Relaxed crystal structures

Gd3CdN (Pm-3m), relaxed in r2SCAN:
{"group": "Pm-3m", "cell": {"a": 4.883}, "sites": [["Gd", "3c", 0, 0.5, 0.5], ["Cd", "1a", 0, 0, 0], ["N", "1b", 0.5, 0.5, 0.5]]}

Gd3ZrAs4 (Pm-3m), relaxed in r2SCAN:
{"group": "Pm-3m", "cell": {"a": 5.763}, "sites": [["Gd", "3c", 0, 0.5, 0.5], ["Zr", "1a", 0, 0, 0], ["As", "3d", 0.5, 0, 0], ["As", "1b", 0.5, 0.5, 0.5]]}

Gd2PtBi (Pm-3m), relaxed in r2SCAN:
{"group": "Pm-3m", "cell": {"a": 7.411}, "sites": [["Gd", "8g", 0.2343, 0.2343, 0.2343], ["Pt", "1a", 0, 0, 0], ["Pt", "3d", 0.5, 0, 0], ["Bi", "3c", 0, 0.5, 0.5], ["Bi", "1b", 0.5, 0.5, 0.5]]}

Gd3SnB (Pm-3m), relaxed in r2SCAN:
{"group": "Pm-3m", "cell": {"a": 5.06}, "sites": [["Gd", "3c", 0, 0.5, 0.5], ["Sn", "1a", 0, 0, 0], ["B", "1b", 0.5, 0.5, 0.5]]}

Gd3BSb (Pm-3m), relaxed in r2SCAN:
{"group": "Pm-3m", "cell": {"a": 5.047}, "sites": [["Gd", "3c", 0, 0.5, 0.5], ["Sb", "1a", 0, 0, 0], ["B", "1b", 0.5, 0.5, 0.5]]}

Gd3LuAs4 (Pm-3m), relaxed in r2SCAN:
{"group": "Pm-3m", "cell": {"a": 5.837}, "sites": [["Gd", "3c", 0, 0.5, 0.5], ["Lu", "1a", 0, 0, 0], ["As", "3d", 0.5, 0, 0], ["As", "1b", 0.5, 0.5, 0.5]]}

GdAg (Pm-3m), relaxed in r2SCAN:
{"group": "Pm-3m", "cell": {"a": 3.658}, "sites": [["Gd", "1a", 0, 0, 0], ["Ag", "1b", 0.5, 0.5, 0.5]]}
